Relaxed point defects in MoSeS (P-3m1)

Each is one defect in a periodic cell, named by the atoms that it adds and removes. Nearby atoms may have rearranged, and its site needn't be the most stable one. Unless it was free, the lattice is the bulk crystal's, which may come from another functional.

P in place of one S atom (Mo18PS17Se18, charge +1), relaxed in r2SCAN+rVV10:
54
Lattice="9.7246 0 0 4.8623 8.4218 0 0 0 12.8716" pbc="T T T"
S 3.253 1.877 1.462
S 6.484 1.879 1.465
P 9.73 1.88 1.454
S 4.869 4.691 1.473
S 8.111 4.697 1.469
S 11.35 4.697 1.464
S 6.496 7.491 1.469
S 9.73 7.496 1.461
S 12.968 7.494 1.466
Mo 11.343 2.81 2.948
Mo 0.001 0.001 2.955
Mo 3.252 0.001 2.965
Mo 6.477 0.002 2.965
Mo 4.861 2.804 2.966
Mo 8.102 2.814 2.954
Mo 6.485 5.619 2.973
Mo 9.727 5.63 2.966
Mo 12.96 5.621 2.968
Se 9.729 1.88 4.648
Se 3.247 1.874 4.661
Se 6.486 1.876 4.663
Se 4.867 4.687 4.662
Se 8.117 4.693 4.665
Se 11.345 4.692 4.663
Se 6.497 7.497 4.665
Se 9.733 7.497 4.668
Se 12.967 7.496 4.663
Se 1.618 0.927 8.209
Se 4.86 0.926 8.214
Se 8.099 0.927 8.211
Se 3.238 3.735 8.205
Se 6.48 3.735 8.205
Se 9.721 3.736 8.208
Se 4.859 6.543 8.205
Se 8.104 6.544 8.212
Se 11.34 6.544 8.214
Mo 1.62 2.803 9.905
Mo 4.864 2.808 9.904
Mo 8.107 2.803 9.907
Mo 3.246 5.61 9.904
Mo 6.483 5.61 9.903
Mo 9.727 5.607 9.913
Mo 4.864 8.42 9.907
Mo 8.103 8.421 9.914
Mo 11.349 8.42 9.917
S 1.608 0.934 11.419
S 4.859 0.933 11.414
S 8.112 0.934 11.42
S 3.239 3.736 11.41
S 6.48 3.737 11.411
S 9.723 3.724 11.42
S 4.86 6.541 11.41
S 8.098 6.54 11.413
S 11.346 6.539 11.414

P in place of one S atom (Mo38PS37Se38, charge -1), relaxed in r2SCAN+rVV10:
114
Lattice="-11.3454 -8.4218 0 -12.9662 5.6145 0 -6.4831 0 -12.8716" pbc="T T T"
P -17.818 -6.538 -11.391
S -21.052 -6.541 -11.336
S -14.582 -6.542 -11.335
S -25.914 -3.735 -11.338
S -22.671 -3.735 -11.334
S -19.434 -3.734 -11.335
S -16.204 -3.736 -11.336
S -12.963 -3.736 -11.335
S -24.3 -0.927 -11.337
S -21.056 -0.922 -11.337
S -17.819 -0.917 -11.338
S -14.582 -0.925 -11.339
S -11.341 -0.928 -11.339
S -8.092 -0.917 -11.336
S -22.683 1.885 -11.337
S -19.438 1.893 -11.334
S -16.195 1.888 -11.338
S -12.951 1.879 -11.339
S -17.818 4.698 -11.336
Mo -22.68 -5.606 -9.814
Mo -19.432 -5.606 -9.813
Mo -16.203 -5.607 -9.814
Mo -12.952 -5.607 -9.814
Mo -27.533 -2.802 -9.818
Mo -24.294 -2.799 -9.817
Mo -21.056 -2.791 -9.813
Mo -17.818 -2.786 -9.818
Mo -14.579 -2.794 -9.814
Mo -11.34 -2.799 -9.817
Mo -22.679 0.012 -9.817
Mo -19.437 0.019 -9.816
Mo -16.197 0.017 -9.817
Mo -12.959 0.009 -9.818
Mo -9.722 0.006 -9.819
Mo -6.472 0.019 -9.813
Mo -21.063 2.819 -9.814
Mo -17.813 2.821 -9.814
Mo -14.57 2.816 -9.818
Se -17.818 -6.54 -8.121
Se -14.575 -6.548 -8.122
Se -25.917 -3.735 -8.125
Se -22.674 -3.736 -8.125
Se -19.433 -3.726 -8.121
Se -16.204 -3.728 -8.122
Se -12.962 -3.736 -8.125
Se -9.719 -3.732 -8.125
Se -24.299 -0.929 -8.125
Se -21.058 -0.921 -8.124
Se -17.819 -0.92 -8.125
Se -14.581 -0.925 -8.125
Se -11.34 -0.928 -8.126
Se -8.103 -0.923 -8.122
Se -19.44 1.889 -8.125
Se -16.195 1.885 -8.125
Se -12.954 1.878 -8.125
Se -9.716 1.873 -8.122
Se -17.811 4.693 -8.121
Se -12.968 -7.49 -4.745
Se -21.074 -4.684 -4.748
Se -17.831 -4.685 -4.748
Se -14.588 -4.686 -4.746
Se -11.348 -4.687 -4.743
Se -22.696 -1.876 -4.744
Se -19.453 -1.877 -4.747
Se -16.21 -1.878 -4.747
Se -12.969 -1.878 -4.747
Se -9.728 -1.878 -4.747
Se -6.488 -1.879 -4.748
Se -21.076 0.928 -4.744
Se -17.833 0.929 -4.746
Se -14.591 0.931 -4.747
Se -11.35 0.931 -4.748
Se -8.108 0.929 -4.749
Se -4.866 0.93 -4.749
Se -16.211 3.737 -4.748
Se -12.97 3.74 -4.745
Mo -16.212 -5.622 -3.054
Mo -21.075 -2.815 -3.055
Mo -17.833 -2.815 -3.054
Mo -14.591 -2.815 -3.053
Mo -11.351 -2.814 -3.054
Mo -8.11 -2.815 -3.052
Mo -19.454 -0.008 -3.052
Mo -16.212 -0.007 -3.053
Mo -12.972 -0.007 -3.054
Mo -9.731 -0.007 -3.055
Mo -6.488 -0.008 -3.055
Mo -3.246 -0.007 -3.056
Mo -17.833 2.8 -3.054
Mo -14.592 2.801 -3.053
Mo -11.35 2.801 -3.054
Mo -8.109 2.8 -3.055
Mo -12.969 -5.622 -3.048
Mo -9.731 -5.623 -3.046
Mo -24.317 -2.813 -3.048
S -12.973 -7.495 -1.528
S -17.833 -4.687 -1.534
S -14.592 -4.686 -1.531
S -11.35 -4.684 -1.526
S -8.107 -4.685 -1.529
S -22.694 -1.88 -1.527
S -19.453 -1.88 -1.532
S -16.212 -1.879 -1.532
S -12.97 -1.878 -1.532
S -9.729 -1.878 -1.532
S -6.487 -1.879 -1.533
S -17.832 0.929 -1.532
S -14.591 0.929 -1.532
S -11.35 0.929 -1.533
S -8.108 0.928 -1.534
S -4.867 0.928 -1.534
S -16.213 3.737 -1.533
S -12.97 3.735 -1.53
S -9.728 3.735 -1.532

P in place of one S atom (Mo18PS17Se18, atomic moments summing to 0.8 μB), relaxed in r2SCAN+rVV10:
54
Lattice="9.7245 0 0 4.8622 8.4216 0 0 0 12.8705" pbc="T T T"
S 3.256 1.886 1.48
S 6.493 1.887 1.482
P 9.734 1.888 1.454
S 4.875 4.697 1.492
S 8.117 4.702 1.485
S 11.356 4.701 1.48
S 6.5 7.501 1.485
S 9.737 7.504 1.478
S 12.975 7.502 1.483
Mo 0.008 0.01 2.986
Mo 3.257 0.01 2.991
Mo 6.486 0.01 2.991
Mo 4.869 2.814 2.996
Mo 8.111 2.821 2.986
Mo 11.349 2.818 2.981
Mo 6.493 5.628 3
Mo 9.734 5.635 2.991
Mo 12.968 5.628 2.997
Se 3.253 1.881 4.687
Se 6.492 1.883 4.687
Se 9.735 1.886 4.675
Se 4.874 4.695 4.687
Se 8.123 4.7 4.689
Se 11.351 4.698 4.687
Se 6.503 7.505 4.688
Se 9.738 7.504 4.688
Se 12.972 7.502 4.687
Se 1.605 0.919 8.185
Se 4.846 0.918 8.187
Se 8.087 0.919 8.186
Se 3.225 3.726 8.183
Se 6.468 3.726 8.183
Se 9.708 3.726 8.185
Se 4.846 6.534 8.183
Se 8.09 6.534 8.186
Se 11.328 6.534 8.187
Mo 4.85 2.795 9.878
Mo 8.092 2.793 9.881
Mo 11.331 2.793 9.88
Mo 6.47 5.601 9.878
Mo 9.713 5.598 9.882
Mo 12.955 5.6 9.877
Mo 8.09 8.41 9.882
Mo 11.334 8.408 9.883
Mo 14.574 8.409 9.881
S 1.599 0.922 11.399
S 4.846 0.921 11.394
S 8.093 0.921 11.399
S 3.226 3.726 11.392
S 6.467 3.726 11.393
S 9.709 3.718 11.4
S 4.847 6.531 11.392
S 8.087 6.532 11.393
S 11.331 6.531 11.394

Sb in place of one Se atom (Mo38S38SbSe37, charge -1), relaxed in r2SCAN+rVV10:
114
Lattice="-11.3452 -8.4216 0 -12.9659 5.6144 0 -6.483 0 -12.8705" pbc="T T T"
S -21.072 -6.554 -11.344
S -14.573 -6.552 -11.343
S -17.822 -6.539 -11.309
S -25.917 -3.738 -11.344
S -22.679 -3.736 -11.344
S -19.436 -3.72 -11.345
S -16.209 -3.721 -11.344
S -12.967 -3.737 -11.344
S -24.301 -0.931 -11.344
S -21.063 -0.919 -11.343
S -17.823 -0.916 -11.344
S -14.586 -0.924 -11.345
S -11.35 -0.932 -11.344
S -8.114 -0.928 -11.344
S -22.693 1.878 -11.344
S -19.445 1.887 -11.343
S -16.197 1.883 -11.345
S -12.962 1.875 -11.345
S -17.808 4.689 -11.345
Mo -22.689 -5.609 -9.828
Mo -19.463 -5.594 -9.831
Mo -16.182 -5.593 -9.83
Mo -12.954 -5.61 -9.827
Mo -27.531 -2.807 -9.819
Mo -24.298 -2.802 -9.823
Mo -21.062 -2.79 -9.828
Mo -17.822 -2.78 -9.819
Mo -14.583 -2.793 -9.827
Mo -11.347 -2.802 -9.823
Mo -22.685 0.01 -9.822
Mo -19.443 0.019 -9.823
Mo -16.201 0.017 -9.823
Mo -12.967 0.006 -9.822
Mo -9.735 -0.001 -9.819
Mo -6.479 -0.012 -9.832
Mo -21.072 2.814 -9.828
Mo -17.818 2.817 -9.828
Mo -14.575 2.813 -9.823
Se -14.583 -6.546 -8.13
Se -25.919 -3.739 -8.13
Se -22.677 -3.739 -8.134
Se -19.441 -3.733 -8.13
Se -16.207 -3.734 -8.13
Se -12.97 -3.74 -8.134
Se -9.724 -3.733 -8.131
Se -24.306 -0.931 -8.131
Se -21.063 -0.926 -8.131
Se -17.824 -0.918 -8.13
Se -14.588 -0.929 -8.13
Se -11.35 -0.934 -8.128
Se -8.102 -0.926 -8.131
Se -19.446 1.89 -8.135
Se -16.203 1.886 -8.131
Se -12.958 1.876 -8.13
Se -9.719 1.876 -8.13
Se -17.821 4.69 -8.13
Sb -17.827 -6.543 -7.854
Se -12.967 -7.49 -4.744
Se -21.071 -4.68 -4.75
Se -17.829 -4.668 -4.739
Se -14.587 -4.681 -4.749
Se -11.347 -4.681 -4.746
Se -22.691 -1.873 -4.747
Se -19.449 -1.872 -4.745
Se -16.21 -1.873 -4.745
Se -12.967 -1.874 -4.746
Se -9.727 -1.872 -4.745
Se -6.484 -1.873 -4.75
Se -21.071 0.934 -4.747
Se -17.83 0.934 -4.747
Se -14.588 0.934 -4.747
Se -11.346 0.932 -4.745
Se -8.116 0.927 -4.74
Se -4.852 0.927 -4.739
Se -16.207 3.742 -4.745
Se -12.966 3.741 -4.747
Mo -16.211 -5.619 -3.056
Mo -12.968 -5.619 -3.053
Mo -9.727 -5.618 -3.053
Mo -24.313 -2.81 -3.052
Mo -21.072 -2.81 -3.053
Mo -14.589 -2.811 -3.053
Mo -11.348 -2.812 -3.052
Mo -8.107 -2.81 -3.054
Mo -19.453 -0.002 -3.053
Mo -16.21 -0.002 -3.053
Mo -12.97 -0.003 -3.053
Mo -6.486 -0.003 -3.056
Mo -17.831 2.804 -3.054
Mo -14.589 2.803 -3.053
Mo -11.348 2.804 -3.054
Mo -8.106 2.804 -3.056
Mo -17.831 -2.805 -3.044
Mo -9.732 -0.005 -3.043
Mo -3.239 -0.006 -3.042
S -12.963 -7.487 -1.527
S -17.83 -4.683 -1.531
S -14.59 -4.683 -1.533
S -11.348 -4.683 -1.53
S -8.107 -4.681 -1.531
S -22.692 -1.874 -1.531
S -19.454 -1.872 -1.529
S -16.206 -1.873 -1.53
S -12.968 -1.875 -1.532
S -9.727 -1.878 -1.529
S -6.485 -1.873 -1.534
S -17.831 0.933 -1.533
S -14.589 0.933 -1.532
S -11.351 0.935 -1.529
S -8.105 0.933 -1.531
S -4.865 0.933 -1.531
S -16.21 3.735 -1.53
S -12.967 3.74 -1.532
S -9.725 3.739 -1.534

Bi in place of one Se atom (BiMo18S18Se17, atomic moments summing to 0.9 μB), relaxed in r2SCAN+rVV10:
54
Lattice="9.7245 0 0 4.8622 8.4216 0 0 0 12.8705" pbc="T T T"
S 3.252 1.88 1.457
S 6.491 1.881 1.459
S 9.733 1.884 1.513
S 4.869 4.691 1.451
S 8.128 4.706 1.454
S 11.349 4.698 1.456
S 6.512 7.506 1.454
S 9.741 7.505 1.456
S 12.967 7.501 1.458
Mo 6.493 5.626 2.945
Mo 3.263 0.01 2.967
Mo 6.484 0.01 2.97
Mo 1.64 2.825 2.955
Mo 4.866 2.815 2.953
Mo 8.089 2.835 2.952
Mo 9.736 5.638 2.967
Mo 12.968 5.624 2.952
Mo 4.872 8.401 2.951
Se 4.876 4.695 4.64
Se 3.255 1.885 4.666
Se 6.494 1.891 4.663
Se 8.113 4.704 4.652
Se 11.356 4.697 4.664
Se 6.502 7.492 4.65
Se 9.739 7.503 4.664
Se 12.98 7.497 4.661
Bi 9.732 1.881 5.06
Se 1.619 0.913 8.201
Se 4.849 0.914 8.196
Se 8.077 0.911 8.203
Se 3.229 3.726 8.186
Se 6.469 3.726 8.186
Se 9.711 3.738 8.201
Se 4.849 6.533 8.186
Se 8.095 6.535 8.195
Se 11.328 6.535 8.196
Mo 4.853 2.794 9.883
Mo 8.093 2.793 9.884
Mo 11.336 2.793 9.884
Mo 6.474 5.601 9.883
Mo 9.714 5.603 9.897
Mo 12.956 5.601 9.884
Mo 8.096 8.406 9.897
Mo 11.332 8.405 9.898
Mo 14.577 8.407 9.884
S 1.604 0.92 11.402
S 4.848 0.924 11.405
S 8.094 0.919 11.403
S 3.229 3.725 11.396
S 6.47 3.726 11.396
S 9.711 3.72 11.402
S 4.849 6.532 11.396
S 8.087 6.53 11.405
S 11.336 6.529 11.406

Bi in place of one Se atom (BiMo38S38Se37, charge -1), loosely relaxed in r2SCAN+rVV10:
114
Lattice="-11.3452 -8.4216 0 -12.9659 5.6144 0 -6.483 0 -12.8705" pbc="T T T"
S -21.072 -6.552 -11.358
S -14.569 -6.55 -11.359
S -25.914 -3.737 -11.359
S -22.679 -3.734 -11.358
S -19.436 -3.717 -11.36
S -16.206 -3.718 -11.359
S -12.964 -3.734 -11.358
S -24.298 -0.929 -11.358
S -21.062 -0.915 -11.359
S -17.821 -0.912 -11.36
S -14.584 -0.92 -11.36
S -11.349 -0.93 -11.358
S -8.114 -0.927 -11.359
S -22.693 1.88 -11.359
S -19.444 1.889 -11.359
S -16.195 1.885 -11.361
S -12.961 1.877 -11.36
S -17.806 4.69 -11.361
S -17.82 -6.537 -11.309
Mo -22.69 -5.606 -9.843
Mo -19.468 -5.588 -9.847
Mo -16.173 -5.587 -9.847
Mo -12.95 -5.607 -9.843
Mo -27.528 -2.806 -9.834
Mo -24.296 -2.8 -9.837
Mo -21.061 -2.786 -9.844
Mo -17.821 -2.775 -9.834
Mo -14.58 -2.788 -9.843
Mo -11.346 -2.8 -9.837
Mo -22.683 0.012 -9.837
Mo -19.441 0.021 -9.838
Mo -16.2 0.02 -9.838
Mo -12.965 0.009 -9.837
Mo -9.736 0 -9.832
Mo -6.477 -0.018 -9.848
Mo -21.072 2.814 -9.844
Mo -17.816 2.818 -9.844
Mo -14.574 2.815 -9.837
Se -19.445 1.891 -8.15
Se -14.577 -6.545 -8.145
Se -25.917 -3.737 -8.144
Se -22.676 -3.737 -8.149
Se -19.441 -3.727 -8.144
Se -16.205 -3.729 -8.144
Se -12.968 -3.738 -8.148
Se -9.723 -3.731 -8.145
Se -24.304 -0.929 -8.145
Se -21.062 -0.923 -8.146
Se -17.823 -0.915 -8.145
Se -14.587 -0.927 -8.144
Se -11.35 -0.932 -8.142
Se -8.103 -0.926 -8.144
Se -16.202 1.888 -8.145
Se -12.958 1.878 -8.144
Se -9.721 1.878 -8.144
Se -17.818 4.689 -8.144
Bi -17.824 -6.54 -7.756
Se -12.967 -7.49 -4.75
Se -21.07 -4.68 -4.755
Se -14.588 -4.681 -4.755
Se -11.348 -4.681 -4.754
Se -22.691 -1.873 -4.754
Se -19.448 -1.872 -4.752
Se -16.21 -1.872 -4.752
Se -12.968 -1.874 -4.754
Se -9.729 -1.872 -4.751
Se -6.485 -1.872 -4.756
Se -21.072 0.935 -4.755
Se -17.83 0.936 -4.754
Se -14.588 0.935 -4.754
Se -11.346 0.932 -4.752
Se -16.206 3.743 -4.751
Se -12.966 3.742 -4.754
Se -17.829 -4.665 -4.739
Se -8.118 0.927 -4.739
Se -4.85 0.926 -4.739
Mo -16.21 -5.617 -3.058
Mo -12.969 -5.619 -3.059
Mo -9.728 -5.618 -3.06
Mo -24.312 -2.81 -3.058
Mo -21.072 -2.809 -3.059
Mo -14.59 -2.811 -3.06
Mo -11.349 -2.813 -3.059
Mo -8.108 -2.81 -3.061
Mo -19.453 -0.001 -3.06
Mo -16.21 -0.001 -3.059
Mo -12.97 -0.003 -3.06
Mo -6.486 -0.004 -3.058
Mo -17.831 2.805 -3.061
Mo -14.588 2.804 -3.059
Mo -11.348 2.805 -3.06
Mo -8.107 2.805 -3.058
Mo -17.831 -2.802 -3.048
Mo -9.735 -0.007 -3.048
Mo -3.237 -0.007 -3.046
S -12.961 -7.487 -1.532
S -17.83 -4.681 -1.534
S -14.588 -4.682 -1.537
S -11.348 -4.684 -1.537
S -8.108 -4.681 -1.539
S -22.692 -1.873 -1.537
S -19.455 -1.87 -1.535
S -16.205 -1.87 -1.535
S -12.969 -1.875 -1.539
S -9.729 -1.88 -1.535
S -6.486 -1.875 -1.539
S -17.832 0.934 -1.54
S -14.589 0.933 -1.539
S -11.353 0.935 -1.535
S -8.107 0.933 -1.535
S -4.864 0.932 -1.534
S -16.209 3.734 -1.535
S -12.967 3.741 -1.538
S -9.727 3.741 -1.539

As in place of one S atom (AsMo18S17Se18, charge +1), relaxed in r2SCAN+rVV10:
54
Lattice="9.7245 0 0 4.8622 8.4216 0 0 0 12.8705" pbc="T T T"
As 9.721 1.872 1.263
S 3.251 1.869 1.437
S 6.474 1.871 1.438
S 8.104 4.695 1.444
S 11.346 4.693 1.438
S 6.494 7.481 1.444
S 9.726 7.49 1.437
S 12.959 7.482 1.439
S 4.864 4.683 1.452
Mo 1.628 2.812 2.918
Mo 4.856 2.797 2.941
Mo 8.078 2.817 2.924
Mo 6.482 5.614 2.949
Mo 9.723 5.621 2.938
Mo 12.954 5.613 2.943
Mo 4.858 8.393 2.925
Mo 8.108 8.417 2.938
Mo 11.336 8.417 2.938
Se 3.24 1.868 4.639
Se 6.48 1.87 4.64
Se 9.722 1.871 4.586
Se 4.861 4.679 4.641
Se 8.11 4.686 4.641
Se 11.339 4.682 4.64
Se 6.491 7.489 4.641
Se 9.727 7.49 4.641
Se 12.961 7.486 4.64
Se 1.624 0.933 8.237
Se 4.865 0.932 8.242
Se 8.104 0.933 8.239
Se 3.245 3.742 8.235
Se 6.485 3.742 8.235
Se 9.726 3.742 8.236
Se 4.864 6.548 8.235
Se 8.108 6.55 8.24
Se 11.346 6.549 8.241
Mo 0.006 0.003 9.936
Mo 3.247 0.004 9.942
Mo 6.489 0.002 9.944
Mo 1.625 2.809 9.935
Mo 4.869 2.813 9.936
Mo 8.111 2.809 9.936
Mo 3.25 5.615 9.936
Mo 6.488 5.616 9.934
Mo 9.731 5.614 9.941
S 1.614 0.94 11.445
S 4.863 0.937 11.442
S 8.116 0.94 11.446
S 3.244 3.741 11.441
S 6.485 3.742 11.442
S 9.728 3.73 11.445
S 4.865 6.547 11.442
S 8.103 6.546 11.442
S 11.349 6.545 11.443

As in place of one S atom (AsMo38S37Se38, charge -1), relaxed in r2SCAN+rVV10:
114
Lattice="-11.3452 -8.4216 0 -12.9659 5.6144 0 -6.483 0 -12.8705" pbc="T T T"
As -17.821 -6.539 -11.526
S -21.062 -6.544 -11.331
S -14.575 -6.545 -11.33
S -25.914 -3.737 -11.332
S -22.673 -3.736 -11.327
S -19.438 -3.727 -11.33
S -16.203 -3.728 -11.33
S -12.965 -3.737 -11.327
S -24.3 -0.929 -11.33
S -21.058 -0.921 -11.33
S -17.82 -0.915 -11.331
S -14.583 -0.925 -11.333
S -11.345 -0.93 -11.333
S -8.1 -0.925 -11.33
S -22.686 1.883 -11.33
S -19.441 1.892 -11.326
S -16.197 1.887 -11.332
S -12.955 1.878 -11.333
S -17.815 4.691 -11.331
Mo -22.684 -5.608 -9.807
Mo -19.454 -5.595 -9.81
Mo -16.184 -5.595 -9.81
Mo -12.952 -5.609 -9.806
Mo -27.532 -2.804 -9.812
Mo -24.295 -2.8 -9.81
Mo -21.057 -2.789 -9.806
Mo -17.82 -2.784 -9.812
Mo -14.581 -2.792 -9.807
Mo -11.343 -2.8 -9.81
Mo -22.681 0.012 -9.81
Mo -19.44 0.02 -9.809
Mo -16.198 0.017 -9.81
Mo -12.962 0.008 -9.811
Mo -9.727 0.004 -9.813
Mo -6.475 -0.004 -9.809
Mo -21.068 2.817 -9.805
Mo -17.814 2.82 -9.806
Mo -14.572 2.815 -9.811
Se -17.82 -6.539 -8.148
Se -14.574 -6.549 -8.114
Se -25.918 -3.736 -8.119
Se -22.677 -3.736 -8.118
Se -19.436 -3.724 -8.113
Se -16.205 -3.725 -8.114
Se -12.964 -3.737 -8.118
Se -9.723 -3.734 -8.118
Se -24.3 -0.93 -8.118
Se -21.06 -0.921 -8.117
Se -17.82 -0.92 -8.119
Se -14.582 -0.925 -8.118
Se -11.343 -0.929 -8.119
Se -8.107 -0.925 -8.115
Se -19.442 1.888 -8.117
Se -16.197 1.883 -8.118
Se -12.958 1.877 -8.118
Se -9.721 1.872 -8.115
Se -17.811 4.69 -8.114
Se -21.073 -4.684 -4.751
Se -8.108 0.932 -4.751
Se -4.869 0.932 -4.752
Se -12.969 -7.489 -4.749
Se -17.831 -4.683 -4.75
Se -14.589 -4.683 -4.747
Se -11.349 -4.684 -4.747
Se -22.695 -1.875 -4.747
Se -19.451 -1.875 -4.749
Se -16.21 -1.875 -4.747
Se -12.971 -1.874 -4.749
Se -9.728 -1.875 -4.749
Se -6.488 -1.877 -4.748
Se -21.075 0.93 -4.745
Se -17.833 0.931 -4.746
Se -14.592 0.933 -4.747
Se -11.351 0.933 -4.748
Se -16.213 3.737 -4.749
Se -12.97 3.741 -4.746
Mo -16.212 -5.621 -3.055
Mo -12.971 -5.62 -3.05
Mo -24.317 -2.811 -3.05
Mo -21.073 -2.814 -3.059
Mo -17.832 -2.813 -3.055
Mo -14.591 -2.813 -3.053
Mo -11.351 -2.81 -3.059
Mo -8.111 -2.813 -3.054
Mo -19.455 -0.006 -3.053
Mo -16.213 -0.005 -3.053
Mo -12.972 -0.004 -3.054
Mo -9.731 -0.004 -3.057
Mo -6.489 -0.006 -3.056
Mo -3.249 -0.006 -3.06
Mo -17.834 2.801 -3.054
Mo -14.593 2.804 -3.053
Mo -11.351 2.803 -3.055
Mo -8.109 2.801 -3.057
Mo -9.732 -5.621 -3.049
S -12.977 -7.494 -1.534
S -17.833 -4.685 -1.534
S -14.593 -4.684 -1.531
S -11.351 -4.678 -1.533
S -8.109 -4.684 -1.53
S -22.691 -1.88 -1.533
S -19.454 -1.879 -1.533
S -16.212 -1.877 -1.532
S -12.97 -1.875 -1.533
S -9.731 -1.875 -1.534
S -6.489 -1.877 -1.533
S -17.834 0.93 -1.532
S -14.592 0.932 -1.532
S -11.35 0.932 -1.534
S -8.109 0.93 -1.535
S -4.868 0.929 -1.535
S -16.214 3.739 -1.533
S -12.971 3.738 -1.531
S -9.728 3.738 -1.534

N in place of one S atom (Mo38NS37Se38, charge -1), relaxed in r2SCAN+rVV10:
114
Lattice="-11.3452 -8.4216 0 -12.9659 5.6144 0 -6.483 0 -12.8705" pbc="T T T"
S -20.991 -6.518 -11.354
S -14.631 -6.518 -11.352
S -19.412 -3.782 -11.353
S -16.211 -3.782 -11.354
S -25.929 -3.715 -11.368
S -22.673 -3.725 -11.37
S -12.951 -3.722 -11.37
S -24.306 -0.913 -11.371
S -21.051 -0.928 -11.373
S -17.811 -0.931 -11.369
S -14.574 -0.925 -11.373
S -11.315 -0.907 -11.369
S -8.046 -0.868 -11.354
S -22.665 1.9 -11.373
S -19.431 1.894 -11.37
S -16.197 1.9 -11.372
S -12.94 1.893 -11.371
S -17.853 4.747 -11.352
N -17.811 -6.531 -10.785
Mo -24.301 -2.785 -9.853
Mo -11.322 -2.782 -9.854
Mo -22.673 0.021 -9.855
Mo -19.432 0.013 -9.855
Mo -16.192 0.019 -9.855
Mo -12.948 0.019 -9.855
Mo -14.57 2.83 -9.854
Mo -19.329 -5.655 -9.799
Mo -16.292 -5.653 -9.798
Mo -22.666 -5.587 -9.849
Mo -12.956 -5.585 -9.847
Mo -27.549 -2.779 -9.841
Mo -21.058 -2.798 -9.848
Mo -17.811 -2.802 -9.844
Mo -14.567 -2.796 -9.849
Mo -9.694 0.029 -9.843
Mo -6.466 0.138 -9.797
Mo -21.041 2.829 -9.849
Mo -17.821 2.829 -9.848
Se -25.921 -3.719 -8.159
Se -22.679 -3.721 -8.16
Se -19.434 -3.737 -8.15
Se -12.944 -3.718 -8.161
Se -9.702 -3.72 -8.163
Se -24.298 -0.912 -8.163
Se -21.052 -0.922 -8.164
Se -17.811 -0.923 -8.161
Se -14.572 -0.92 -8.164
Se -11.322 -0.909 -8.16
Se -19.431 1.885 -8.162
Se -16.192 1.894 -8.164
Se -12.945 1.893 -8.164
Se -9.696 1.901 -8.15
Se -14.582 -6.519 -8.149
Se -16.187 -3.734 -8.149
Se -8.075 -0.911 -8.149
Se -17.824 4.703 -8.149
Se -17.811 -6.53 -7.952
Se -12.967 -7.487 -4.758
Se -21.069 -4.678 -4.758
Se -17.829 -4.675 -4.756
Se -14.587 -4.681 -4.761
Se -11.344 -4.68 -4.759
Se -22.69 -1.872 -4.759
Se -19.45 -1.872 -4.758
Se -16.208 -1.872 -4.76
Se -12.963 -1.876 -4.759
Se -9.725 -1.874 -4.757
Se -6.483 -1.87 -4.76
Se -21.069 0.936 -4.759
Se -17.828 0.936 -4.761
Se -14.585 0.934 -4.761
Se -11.344 0.932 -4.76
Se -8.107 0.934 -4.755
Se -4.858 0.933 -4.755
Se -16.206 3.746 -4.759
Se -12.965 3.743 -4.761
Mo -16.207 -5.614 -3.066
Mo -12.965 -5.615 -3.067
Mo -9.724 -5.615 -3.067
Mo -24.31 -2.807 -3.067
Mo -21.072 -2.806 -3.063
Mo -17.829 -2.805 -3.065
Mo -14.587 -2.809 -3.068
Mo -11.344 -2.812 -3.063
Mo -8.103 -2.807 -3.066
Mo -19.448 0.001 -3.067
Mo -16.206 0 -3.069
Mo -12.965 -0.002 -3.068
Mo -9.725 -0.003 -3.064
Mo -6.482 0 -3.066
Mo -3.237 0.001 -3.061
Mo -17.826 2.808 -3.069
Mo -14.585 2.807 -3.069
Mo -11.345 2.805 -3.068
Mo -8.104 2.808 -3.065
S -12.959 -7.483 -1.541
S -17.829 -4.678 -1.546
S -14.586 -4.679 -1.547
S -11.344 -4.687 -1.54
S -8.102 -4.679 -1.547
S -22.695 -1.869 -1.54
S -19.45 -1.869 -1.545
S -16.206 -1.871 -1.548
S -12.966 -1.875 -1.547
S -9.723 -1.875 -1.544
S -6.48 -1.872 -1.547
S -17.826 0.937 -1.548
S -14.585 0.935 -1.549
S -11.346 0.934 -1.546
S -8.103 0.935 -1.545
S -4.86 0.937 -1.544
S -16.204 3.741 -1.546
S -12.965 3.741 -1.548
S -9.726 3.742 -1.546
